Relaxed structures: HfTiF6

In HfTiF6, one F atom in 24 was replaced by O, S or Cl. All runs used one cell of 32 atoms, in which the atoms and the lattice relaxed.

O substituting for F in HfTiF6 (Fm-3m), 1 in 24, spin-polarized, relaxed in r2SCAN:
{"group": "P4mm", "cell": {"a": 8.164, "c": 8.116}, "sites": [["F", "1a", 0, 0, 0.2479], ["F", "1a", 0, 0, 0.7532], ["F", "1b", 0.5, 0.5, 0.253], ["F", "2c", 0, 0.5, 0.2559], ["F", "2c", 0, 0.5, 0.744], ["F", "4e", 0, 0.2455, 0.0003], ["F", "4e", 0, 0.2547, 0.5008], ["F", "4f", 0.2466, 0.5, 0.4963], ["F", "4f", 0.252, 0.5, 0.003], ["Hf", "1a", 0, 0, 0.0006], ["Hf", "1b", 0.5, 0.5, 0.9835], ["Hf", "2c", 0, 0.5, 0.4997], ["O", "1b", 0.5, 0.5, 0.7448], ["Ti", "1a", 0, 0, 0.5006], ["Ti", "1b", 0.5, 0.5, 0.5146], ["Ti", "2c", 0, 0.5, 0.0005]]}

O substituting for F in HfTiF6 (Fm-3m), 1 in 24, spin-polarized, relaxed in PBEsol:
{"group": "P4mm", "cell": {"a": 8.119, "c": 8.055}, "sites": [["F", "1a", 0, 0, 0.2496], ["F", "1a", 0, 0, 0.7514], ["F", "1b", 0.5, 0.5, 0.2529], ["F", "2c", 0, 0.5, 0.2518], ["F", "2c", 0, 0.5, 0.7485], ["F", "4e", 0, 0.2477, 0.0003], ["F", "4e", 0, 0.2524, 0.5006], ["F", "4f", 0.2472, 0.5, 0.4974], ["F", "4f", 0.25, 0.5, 0.0019], ["Hf", "1a", 0, 0, 0.0005], ["Hf", "1b", 0.5, 0.5, 0.9842], ["Hf", "2c", 0, 0.5, 0.5], ["O", "1b", 0.5, 0.5, 0.7442], ["Ti", "1a", 0, 0, 0.5006], ["Ti", "1b", 0.5, 0.5, 0.514], ["Ti", "2c", 0, 0.5, 0.0005]]}

S substituting for F in HfTiF6 (Fm-3m), 1 in 24, spin-polarized, relaxed in r2SCAN:
32
Lattice="0.0311 -0.1868 -8.0504 -0.0337 -8.0508 -0.1868 -8.1006 -0.0344 0.0318" pbc="T T T"
F -3.798 -6.286 -8.172
F -0.299 -6.306 -8.189
Hf -4.032 -4.299 -8.111
F -6.018 -4.588 -7.989
F -4.29 -2.321 -8.01
F -7.829 -2.245 -8.041
Hf 0.016 -0.234 -7.986
Ti -4.032 -0.274 -7.948
F -1.954 -0.515 -7.705
F -3.523 -4.379 -6.182
F -0.612 -4.206 -6.144
F -7.828 -0.187 -5.979
F -4.291 -0.202 -5.903
S -6.05 -3.266 -4.959
F -2.107 -7.767 -4.36
Hf -0.036 -4.033 -4.188
Ti -0.047 -8.125 -4.148
F -4.289 -6.156 -4.134
F -7.86 -6.083 -4.133
Ti -4.009 -4.098 -4.126
F -0.611 -2.077 -4.01
F -3.52 -2.041 -3.857
Hf -4.03 -0.111 -3.924
F -2.043 -4.412 -3.81
F -6.016 -0.236 -3.635
F -0.331 -8.078 -2.102
F -7.86 -4.093 -2.141
F -4.287 -4.077 -2.067
F -3.795 -0.064 -1.937
F -2.105 -3.863 -0.454
F -6.174 -7.886 -0.339
Ti -0.046 -4.073 -0.096

S substituting for F in HfTiF6 (Fm-3m), 1 in 24, spin-polarized, relaxed in PBEsol:
32
Lattice="-0.013 -0.1092 -8.0457 0.0138 -8.0457 -0.1092 -8.1202 0.0142 -0.0134" pbc="T T T"
F -4.062 -6.182 -8.117
F -0.06 -6.195 -8.123
Hf -4.074 -4.177 -8.083
F -6.087 -4.242 -7.995
F -4.123 -2.177 -8.014
F -0.019 -2.158 -8.041
Ti -4.104 -0.156 -7.983
F -2.056 -0.186 -7.953
Hf -0.041 -0.155 -7.984
F -6.149 -0.119 -8.02
F -3.572 -4.267 -6.144
F -0.521 -4.196 -6.111
F -4.123 -0.127 -5.962
F -0.019 -0.098 -5.981
S -6.035 -3.218 -4.92
Ti -0.03 -8.073 -4.07
F -2.069 -7.777 -4.109
F -4.226 -6.085 -4.106
F -7.902 -6.02 -4.099
Ti -4.017 -4.039 -4.1
Hf -0.015 -4.01 -4.129
Hf -4.075 -0.056 -3.961
F -3.573 -1.995 -3.869
F -0.521 -2.028 -3.943
F -6.087 -0.143 -3.896
F -2.04 -4.31 -3.829
F -0.048 -8.062 -2.053
F -7.902 -4.039 -2.118
F -4.227 -4.035 -2.054
F -4.062 -0.019 -1.957
F -2.069 -4.031 -0.362
Ti -0.03 -4.069 -0.066

Cl substituting for F in HfTiF6 (Fm-3m), 1 in 24, spin-polarized, relaxed in r2SCAN:
32
Lattice="-0.0072 0.1358 -8.1066 -0.0072 -8.1066 0.1358 -8.1516 -0.0075 -0.0075" pbc="T T T"
F -3.86 -1.887 -8.055
F -7.946 -5.951 -7.979
F -4.302 -5.852 -8.002
Ti -4.089 -7.925 -7.925
Hf -0.015 -7.929 -7.93
F -6.053 -3.629 -7.85
F -1.999 -7.702 -7.702
F -3.662 -3.892 -6.091
F -7.946 -7.978 -5.951
F -0.592 -3.873 -5.969
F -4.302 -8.002 -5.852
Cl -6.182 -4.907 -4.907
F -2.09 -0.296 -4.209
Ti -4.034 -4.026 -4.026
Hf -0.136 -4.005 -4.005
F -7.808 -2.062 -4.045
F -4.333 -1.955 -4.01
Hf -4.061 0.041 -4.007
Ti -0.009 0.067 -4.011
F -3.662 -6.091 -3.893
F -0.592 -5.968 -3.873
F -6.053 -7.85 -3.63
F -2.022 -3.58 -3.581
F -7.808 -4.044 -2.062
F -4.333 -4.009 -1.955
F -3.86 -8.055 -1.887
F -0.236 0.03 -1.944
F -2.09 -4.209 -0.296
F -6.167 -0.173 -0.174
Hf -4.061 -4.007 0.041
F -0.236 -1.944 0.03
Ti -0.009 -4.01 0.067

Cl substituting for F in HfTiF6 (Fm-3m), 1 in 24, spin-polarized, relaxed in PBEsol:
32
Lattice="-0.0146 0.0881 -8.077 -0.0146 -8.077 0.0881 -8.1502 -0.0151 -0.0151" pbc="T T T"
F -4.073 -1.915 -8.059
F -6.166 -7.976 -7.976
Ti -4.108 -7.958 -7.958
F -8.166 -5.95 -7.989
F -4.123 -5.923 -7.997
Ti -0.033 -3.906 -8.032
F -0.036 -1.88 -8.05
F -2.048 -7.933 -7.933
Hf -0.031 -7.946 -7.946
F -6.096 -3.87 -7.898
F -3.716 -3.9 -6.071
F -8.166 -7.989 -5.95
F -0.509 -3.873 -5.997
F -4.123 -7.996 -5.923
Cl -6.158 -4.881 -4.881
Ti -4.051 -4.032 -4.032
Hf -0.122 -4.005 -4.006
F -7.894 -2.038 -4.032
F -4.279 -1.987 -4.039
F -2.07 -0.241 -4.029
Hf -4.071 0.02 -4.007
Ti -0.033 -8.031 -3.906
F -6.096 -7.898 -3.871
F -3.716 -6.07 -3.9
F -0.509 -5.997 -3.874
F -2.053 -3.668 -3.668
F -7.894 -4.031 -2.038
F -4.279 -4.038 -1.987
F -4.073 -8.058 -1.915
F -0.036 -8.049 -1.88
F -2.07 -4.028 -0.241
Hf -4.071 -4.007 0.02
